Relaxed structures: I-4 ZnGa2Se4(001) on Pmc21 AlInN2(100) [wurtzite (11-20)]

2 cells of ZnGa2Se4(001) on 2 of AlInN2(100), with [110] along [01-1]; the film is strained by +4.2% and −3.0% in the plane and −0.1% along its normal. The learned potential PET-MAD placed the film on the substrate, for up to three pairs of terminations. DFT then relaxed up to 6 Å on each side of the interface, with the rest of the substrate held and the rest of the film rigid, and the same atoms of each slab alone.

The interface (24 Al, 16 Ga, 24 In, 48 N, 32 Se and 8 Zn atoms), relaxed in r2SCAN+rVV10:
152
Lattice="5.3682 5.7621 0 -5.3682 5.7621 0 0 0 53.76" pbc="T T F"
N 1.823 2.096 6.942
N -0.86 3.668 6.94
N 1.823 7.858 6.942
N -0.86 9.431 6.94
Al 0.074 2.176 7.255
Al -2.609 3.588 7.256
Al 2.759 3.588 7.256
Al 0.074 7.938 7.255
In -0.026 4.79 8.527
In -2.71 6.738 8.526
In 2.658 6.738 8.526
In -0.026 10.552 8.527
N -0.536 1.093 8.648
N -3.219 4.671 8.649
N 2.15 4.671 8.649
N -0.536 6.856 8.648
N 1.902 2.084 10.237
N -0.781 3.679 10.236
N 1.902 7.846 10.237
N -0.781 9.441 10.236
Al 0.015 1.969 10.284
Al -2.668 3.794 10.284
Al 2.7 3.794 10.284
Al 0.015 7.731 10.284
N -0.499 1.093 11.897
N -3.183 4.669 11.897
In 0.004 4.748 11.897
N 2.185 4.669 11.897
In -2.68 6.776 11.897
In 2.688 6.776 11.897
N -0.499 6.855 11.897
In 0.004 10.511 11.897
Al 0.011 1.957 13.541
N 1.888 2.109 13.541
N -0.796 3.653 13.541
Al -2.673 3.805 13.541
Al 2.695 3.805 13.541
Al 0.011 7.719 13.541
N 1.888 7.871 13.541
N -0.796 9.415 13.541
N -0.499 1.093 15.185
N -3.183 4.669 15.185
In 0.004 4.748 15.185
N 2.185 4.669 15.185
In -2.68 6.776 15.185
In 2.688 6.776 15.185
N -0.499 6.855 15.185
In 0.004 10.511 15.185
Al 0.011 1.957 16.829
N 1.888 2.109 16.829
N -0.796 3.653 16.829
Al -2.673 3.805 16.829
Al 2.695 3.805 16.829
Al 0.011 7.719 16.829
N 1.888 7.871 16.829
N -0.796 9.415 16.829
N -0.499 1.093 18.473
N -3.183 4.669 18.473
In 0.004 4.748 18.473
N 2.185 4.669 18.473
In -2.68 6.776 18.473
In 2.688 6.776 18.473
N -0.499 6.855 18.473
In 0.004 10.511 18.473
Al 0.011 1.957 20.117
N 1.888 2.109 20.117
N -0.796 3.653 20.117
Al -2.673 3.805 20.117
Al 2.695 3.805 20.117
Al 0.011 7.719 20.117
N 1.888 7.871 20.117
N -0.796 9.415 20.117
N -0.511 1.092 21.715
N -3.22 4.663 21.717
N 2.183 4.674 21.764
In 0.005 4.756 21.76
In -2.703 6.764 21.777
In 2.682 6.784 21.781
N -0.518 6.859 21.755
In -0.032 10.516 21.775
Al -0.007 1.938 23.37
N 1.876 2.118 23.433
N -0.829 3.632 23.375
Al -2.709 3.795 23.352
Al 2.653 3.813 23.417
Al -0.017 7.73 23.389
N 1.863 7.847 23.465
N -0.827 9.431 23.474
N -0.535 1.023 24.871
N -3.128 4.722 24.891
N 1.942 4.688 24.984
N -0.587 6.885 24.977
In 0.153 10.601 24.99
In -0.322 4.749 25.069
In -2.738 6.771 25.087
In 2.776 6.765 25.088
Zn 0.031 7.828 26.526
Ga 2.077 3.918 26.692
Se -0.892 9.933 27.53
Se 2.106 7.19 27.607
Se -3.517 7.38 27.55
Se -0.3 4.572 27.679
Ga -1.761 2.941 28.763
Ga -1.939 8.363 29.116
Se -3.292 4.319 30.129
Se -0.461 1.382 30.168
Se 2.111 4.239 30.3
Se -0.365 7.029 30.277
Zn -1.901 5.662 31.64
Zn 3.532 5.733 31.635
Ga 0.78 2.789 31.687
Ga 0.856 8.621 31.658
Se -0.586 4.192 33.099
Se -3.143 7.209 33.099
Se 2.226 7.209 33.099
Se -0.586 9.954 33.099
Ga -4.547 5.7 34.364
Ga 0.821 5.7 34.364
Se -0.612 1.403 35.643
Se -3.113 4.234 35.644
Se 2.255 4.234 35.644
Se -0.612 7.165 35.643
Zn 0.82 2.819 37.064
Ga -1.865 5.702 37.103
Ga 3.504 5.702 37.103
Zn 0.82 8.581 37.064
Se -0.458 4.328 38.529
Se -3.27 7.073 38.529
Se 2.099 7.073 38.529
Se -0.458 10.09 38.529
Ga -1.863 2.819 39.794
Ga -1.863 8.582 39.794
Se -0.429 1.353 41.074
Se -3.296 4.284 41.073
Se 2.072 4.284 41.073
Se -0.429 7.115 41.074
Ga 0.842 2.765 42.518
Zn -1.84 5.693 42.477
Zn 3.447 5.753 42.485
Ga 0.791 8.625 42.558
Se -0.333 4.364 43.912
Se 2.276 7.316 43.942
Se -0.707 9.969 43.882
Se -3.216 7.099 44.017
Ga -4.762 5.62 45.379
Ga 1.163 5.888 45.558
Zn 2.001 2.718 46.211
Ga -1.425 3.945 46.174
Se 2.91 4.778 46.695
Se 1.621 9.63 46.671
Se -0.144 1.828 46.841
Se -0.784 6.165 46.842

The strained slab of I-4 ZnGa2Se4(001) alone (16 Ga, 32 Se and 8 Zn atoms), relaxed in r2SCAN+rVV10:
56
Lattice="5.3682 5.7621 0 -5.3682 5.7621 0 0 0 33.6" pbc="T T F"
Se 2.23 7.471 6.968
Zn 0.414 8.803 6.998
Ga 1.597 3.473 7.15
Se -0.44 4.528 7.202
Se 3.998 4.482 7.316
Se -3.131 7.026 7.428
Ga -1.788 2.932 8.516
Ga -1.874 8.38 8.964
Se -0.499 1.367 9.94
Se -3.273 4.328 9.941
Se 2.076 4.182 10.146
Se -0.271 7.047 10.066
Zn -1.862 5.695 11.428
Zn 3.508 5.739 11.43
Ga 0.724 2.739 11.501
Ga 0.883 8.643 11.478
Se -0.596 4.19 12.905
Se -3.153 7.207 12.905
Se 2.215 7.207 12.905
Se -0.596 9.952 12.905
Ga -4.557 5.698 14.17
Ga 0.811 5.698 14.17
Se -0.623 1.401 15.449
Se -3.123 4.231 15.449
Se 2.245 4.231 15.449
Se -0.623 7.163 15.449
Zn 0.809 2.816 16.869
Ga -1.875 5.699 16.909
Ga 3.493 5.699 16.909
Zn 0.809 8.578 16.869
Se -0.469 4.326 18.334
Se -3.28 7.071 18.335
Se 2.088 7.071 18.335
Se -0.469 10.088 18.334
Ga -1.873 2.817 19.6
Ga -1.873 8.579 19.6
Se -0.439 1.35 20.879
Se -3.307 4.282 20.878
Se 2.062 4.282 20.878
Se -0.439 7.112 20.879
Ga 0.831 2.763 22.324
Zn -1.85 5.69 22.282
Zn 3.437 5.75 22.291
Ga 0.781 8.623 22.363
Se -0.343 4.361 23.718
Se 2.266 7.313 23.748
Se -0.718 9.967 23.687
Se -3.226 7.096 23.823
Ga -4.773 5.617 25.184
Ga 1.152 5.886 25.363
Zn 1.991 2.716 26.017
Ga -1.436 3.942 25.98
Se 2.899 4.775 26.5
Se 1.611 9.628 26.477
Se -0.154 1.825 26.647
Se -0.794 6.162 26.648

The interface (24 Al, 16 Ga, 24 In, 48 N, 32 Se and 8 Zn atoms), relaxed in r2SCAN+rVV10:
152
Lattice="5.3682 5.7621 0 -5.3682 5.7621 0 0 0 53.76" pbc="T T F"
N -0.557 1.071 7.186
N -3.243 4.695 7.188
N 2.125 4.695 7.188
In 0.07 4.851 7.226
In -2.613 6.677 7.228
In 2.756 6.677 7.228
N -0.557 6.833 7.186
In 0.07 10.613 7.226
Al -0.011 1.952 8.747
N 1.869 2.113 8.732
N -0.814 3.653 8.731
Al -2.695 3.813 8.748
Al 2.674 3.813 8.748
Al -0.011 7.714 8.747
N 1.869 7.875 8.732
N -0.813 9.415 8.731
N -0.51 1.095 10.414
N -3.193 4.669 10.415
N 2.176 4.669 10.415
In -0.009 4.753 10.411
In -2.694 6.772 10.411
In 2.675 6.772 10.411
N -0.51 6.857 10.414
In -0.009 10.515 10.411
Al 0.011 1.957 12.047
N 1.888 2.109 12.047
N -0.796 3.653 12.047
Al -2.673 3.805 12.047
Al 2.695 3.805 12.047
Al 0.011 7.719 12.047
N 1.888 7.871 12.047
N -0.796 9.415 12.047
N -0.499 1.093 13.691
N -3.183 4.669 13.691
In 0.004 4.748 13.691
N 2.185 4.669 13.691
In -2.68 6.776 13.691
In 2.688 6.776 13.691
N -0.499 6.855 13.691
In 0.004 10.511 13.691
Al 0.011 1.957 15.335
N 1.888 2.109 15.335
N -0.796 3.653 15.335
Al -2.673 3.805 15.335
Al 2.695 3.805 15.335
Al 0.011 7.719 15.335
N 1.888 7.871 15.335
N -0.796 9.415 15.335
N -0.499 1.093 16.979
N -3.183 4.669 16.979
In 0.004 4.748 16.979
N 2.185 4.669 16.979
In -2.68 6.776 16.979
In 2.688 6.776 16.979
N -0.499 6.855 16.979
In 0.004 10.511 16.979
Al 0.011 1.957 18.623
N 1.888 2.109 18.623
N -0.796 3.653 18.623
Al -2.673 3.805 18.623
Al 2.695 3.805 18.623
Al 0.011 7.719 18.623
N 1.888 7.871 18.623
N -0.796 9.415 18.623
N -0.499 1.093 20.267
N -3.183 4.669 20.267
In 0.004 4.748 20.267
N 2.185 4.669 20.267
In -2.68 6.776 20.267
In 2.688 6.776 20.267
N -0.499 6.855 20.267
In 0.004 10.511 20.267
Al 0.022 1.981 21.887
N 1.902 2.08 21.919
N -0.777 3.686 21.929
Al -2.658 3.792 21.901
Al 2.682 3.788 21.896
Al 0.006 7.725 21.897
N 1.889 7.86 21.917
N -0.799 9.425 21.923
N -0.519 1.102 23.507
N 2.164 4.668 23.531
N -0.532 6.898 23.548
In 0.022 10.567 23.518
N -3.203 4.611 23.562
In -0.027 4.789 23.65
In -2.706 6.714 23.617
In 2.693 6.745 23.553
Al 0.067 2.11 25.017
Al 2.665 3.645 25.033
Al -2.619 3.655 25.111
Al -0.009 7.829 25.087
N 1.865 2.051 25.175
N -0.827 3.674 25.215
N 1.847 7.786 25.209
N -0.811 9.536 25.214
Zn 1.903 6.636 26.778
Ga -0.401 10.464 26.81
Se -0.81 1.296 27.253
Se 2.341 4.348 27.417
Se -0.499 6.939 27.394
Se -3.472 4.464 27.453
Ga 0.804 2.732 28.573
Ga 0.764 8.472 28.753
Se -0.647 4.207 29.885
Se -3.128 7.056 29.915
Se 2.237 7.049 30.031
Se -0.613 9.978 30.061
Ga -1.864 2.785 31.428
Zn 0.761 5.609 31.366
Zn -4.541 5.679 31.389
Ga -1.927 8.507 31.437
Se -0.487 1.391 32.85
Se -3.298 4.136 32.85
Se 2.07 4.136 32.85
Se -0.487 7.153 32.85
Ga -1.891 5.644 34.116
Ga 3.477 5.644 34.116
Se -0.457 4.178 35.395
Se -3.325 7.109 35.394
Se 2.043 7.109 35.394
Se -0.457 9.94 35.395
Zn -1.893 2.763 36.815
Zn -1.893 8.525 36.815
Ga -4.577 5.645 36.855
Ga 0.791 5.645 36.855
Se -0.614 1.255 38.28
Se -3.171 4.272 38.28
Se 2.197 4.272 38.28
Se -0.614 7.017 38.28
Ga 0.793 2.763 39.545
Ga 0.793 8.525 39.545
Se -0.641 4.228 40.824
Se -3.141 7.059 40.825
Se 2.227 7.059 40.825
Se -0.641 9.99 40.824
Zn 0.816 5.637 42.228
Zn -4.633 5.697 42.237
Ga -1.921 2.807 42.309
Ga -1.871 8.471 42.269
Se -3.42 4.151 43.633
Se -0.436 1.497 43.694
Se 2.323 4.307 43.663
Se -0.56 7.043 43.768
Ga -2.107 5.564 45.13
Ga 3.818 5.832 45.309
Ga 1.23 3.889 45.925
Zn -0.711 8.424 45.963
Se -1.092 3.812 46.422
Se 0.197 10.484 46.446
Se 1.871 6.108 46.594
Se -2.857 7.534 46.592

The interface (24 Al, 16 Ga, 24 In, 48 N, 32 Se and 8 Zn atoms), relaxed in r2SCAN+rVV10:
152
Lattice="5.3682 5.7621 0 -5.3682 5.7621 0 0 0 53.76" pbc="T T F"
N 1.823 2.096 6.942
N -0.86 3.668 6.941
N 1.823 7.858 6.942
N -0.86 9.431 6.941
Al 0.074 2.176 7.256
Al -2.609 3.588 7.256
Al 2.759 3.588 7.256
Al 0.074 7.938 7.256
In -0.026 4.79 8.527
In -2.71 6.738 8.527
In 2.658 6.738 8.527
In -0.026 10.552 8.527
N -0.536 1.093 8.649
N -3.219 4.671 8.649
N 2.15 4.671 8.649
N -0.536 6.856 8.649
N 1.902 2.084 10.237
N -0.781 3.679 10.236
N 1.902 7.846 10.237
N -0.781 9.441 10.236
Al 0.015 1.969 10.285
Al -2.668 3.794 10.285
Al 2.7 3.794 10.285
Al 0.015 7.731 10.285
N -0.499 1.093 11.898
N -3.183 4.669 11.898
In 0.004 4.748 11.898
N 2.185 4.669 11.898
In -2.68 6.776 11.898
In 2.688 6.776 11.898
N -0.499 6.855 11.898
In 0.004 10.511 11.898
Al 0.011 1.957 13.542
N 1.888 2.109 13.542
N -0.796 3.653 13.542
Al -2.673 3.805 13.542
Al 2.695 3.805 13.542
Al 0.011 7.719 13.542
N 1.888 7.871 13.542
N -0.796 9.415 13.542
N -0.499 1.093 15.186
N -3.183 4.669 15.186
In 0.004 4.748 15.186
N 2.185 4.669 15.186
In -2.68 6.776 15.186
In 2.688 6.776 15.186
N -0.499 6.855 15.186
In 0.004 10.511 15.186
Al 0.011 1.957 16.83
N 1.888 2.109 16.83
N -0.796 3.653 16.83
Al -2.673 3.805 16.83
Al 2.695 3.805 16.83
Al 0.011 7.719 16.83
N 1.888 7.871 16.83
N -0.796 9.415 16.83
N -0.499 1.093 18.474
N -3.183 4.669 18.474
In 0.004 4.748 18.474
N 2.185 4.669 18.474
In -2.68 6.776 18.474
In 2.688 6.776 18.474
N -0.499 6.855 18.474
In 0.004 10.511 18.474
Al 0.011 1.957 20.118
N 1.888 2.109 20.118
N -0.796 3.653 20.118
Al -2.673 3.805 20.118
Al 2.695 3.805 20.118
Al 0.011 7.719 20.118
N 1.888 7.871 20.118
N -0.796 9.415 20.118
N -0.519 1.109 21.738
N -3.202 4.668 21.728
N 2.174 4.678 21.719
In -0.001 4.753 21.776
In -2.707 6.772 21.785
In 2.664 6.784 21.782
N -0.518 6.859 21.769
In -0.013 10.527 21.75
Al -0.012 1.982 23.385
N 1.877 2.113 23.445
N -0.826 3.689 23.447
Al -2.708 3.835 23.402
Al 2.64 3.83 23.391
Al -0.018 7.747 23.375
N -0.838 9.425 23.427
N 1.849 7.89 23.466
N -0.538 1.121 24.932
N -3.253 4.745 24.913
N 2.051 4.745 24.876
In 0.045 10.665 24.906
In 2.778 6.684 24.984
In 0.008 4.676 25.133
In -2.798 6.779 25.144
N -0.591 6.909 25.062
Ga 0.058 7.906 26.466
Se 1.462 1.794 27.461
Se -1.162 4.614 27.548
Se -0.869 9.872 27.506
Se 1.961 7.074 27.642
Zn -4.694 5.682 28.779
Ga -2.096 2.939 28.95
Zn 0.419 5.611 29.033
Ga -2.336 8.487 28.971
Se -0.746 1.412 30.28
Se -3.591 4.21 30.393
Se 1.778 4.196 30.448
Se -0.794 7.281 30.417
Ga 3.203 5.754 31.635
Ga -2.187 5.739 31.653
Se -0.749 4.275 32.931
Se -3.616 7.207 32.931
Se 1.752 7.207 32.931
Se -0.749 10.037 32.931
Zn -2.184 2.861 34.351
Ga -4.868 5.743 34.391
Ga 0.5 5.743 34.391
Zn -2.184 8.623 34.351
Se -0.905 1.353 35.816
Se -3.462 4.37 35.816
Se 1.906 4.37 35.816
Se -0.905 7.115 35.816
Ga 0.502 2.861 37.082
Ga 0.502 8.623 37.082
Se -0.932 4.326 38.36
Se -3.433 7.156 38.361
Se 1.936 7.156 38.361
Se -0.932 10.088 38.36
Ga -2.184 2.862 39.821
Zn -4.868 5.742 39.781
Zn 0.5 5.741 39.781
Ga -2.184 8.624 39.821
Se -0.778 1.489 41.246
Se -3.59 4.234 41.246
Se 1.779 4.234 41.246
Se -0.778 7.251 41.246
Ga -2.186 5.745 42.474
Ga 3.187 5.74 42.521
Se 1.719 7.251 43.683
Se -0.709 9.996 43.686
Se -0.731 4.292 43.887
Se -3.633 7.191 43.884
Zn -2.488 2.919 45.271
Ga -4.829 5.508 45.316
Ga 0.469 5.985 45.313
Zn -1.885 8.565 45.267
Ga 0.491 2.87 45.713
Se -0.939 1.304 46.595
Se 1.939 4.422 46.593
Se -3.583 4.285 46.833
Se -0.792 7.193 46.829

The strained slab of I-4 ZnGa2Se4(001) alone (16 Ga, 32 Se and 8 Zn atoms), relaxed in r2SCAN+rVV10:
56
Lattice="5.3682 5.7621 0 -5.3682 5.7621 0 0 0 33.6" pbc="T T F"
Se -0.824 3.99 7.063
Se 1.655 6.939 7.145
Se -3.096 7.326 7.109
Ga -0.589 7.69 7.132
Se -0.926 10.075 7.263
Ga -2.239 2.824 8.498
Zn -4.58 5.706 8.483
Zn 0.332 5.368 8.625
Ga -2.337 8.812 8.861
Se -0.798 1.381 9.875
Se -3.586 4.159 10.067
Se -0.78 7.255 10.086
Se 1.64 4.215 10.326
Ga -2.2 5.719 11.322
Ga 3.224 5.778 11.342
Se -0.753 4.273 12.628
Se -3.621 7.204 12.628
Se 1.748 7.204 12.628
Se -0.753 10.035 12.628
Zn -2.188 2.858 14.048
Zn -2.188 8.62 14.048
Ga -4.873 5.74 14.088
Ga 0.496 5.74 14.088
Se -0.91 1.35 15.514
Se -3.466 4.367 15.514
Se 1.902 4.367 15.514
Se -0.91 7.112 15.514
Ga 0.498 2.858 16.779
Ga 0.498 8.62 16.779
Se -0.936 4.323 18.058
Se -3.437 7.154 18.058
Se 1.931 7.154 18.058
Se -0.936 10.085 18.058
Ga -2.188 2.859 19.518
Zn -4.873 5.739 19.478
Zn 0.496 5.739 19.478
Ga -2.188 8.621 19.518
Se -0.782 1.486 20.944
Se -3.594 4.231 20.944
Se 1.774 4.231 20.944
Se -0.782 7.248 20.944
Ga -2.19 5.743 22.171
Ga 3.183 5.737 22.218
Se 1.715 7.248 23.38
Se -0.713 9.994 23.383
Se -0.735 4.289 23.585
Se -3.638 7.189 23.581
Zn -2.492 2.916 24.968
Ga -4.834 5.506 25.013
Ga 0.464 5.982 25.01
Zn -1.889 8.562 24.964
Ga 0.486 2.867 25.41
Se -0.944 1.301 26.292
Se 1.934 4.419 26.29
Se -3.587 4.282 26.53
Se -0.796 7.191 26.526
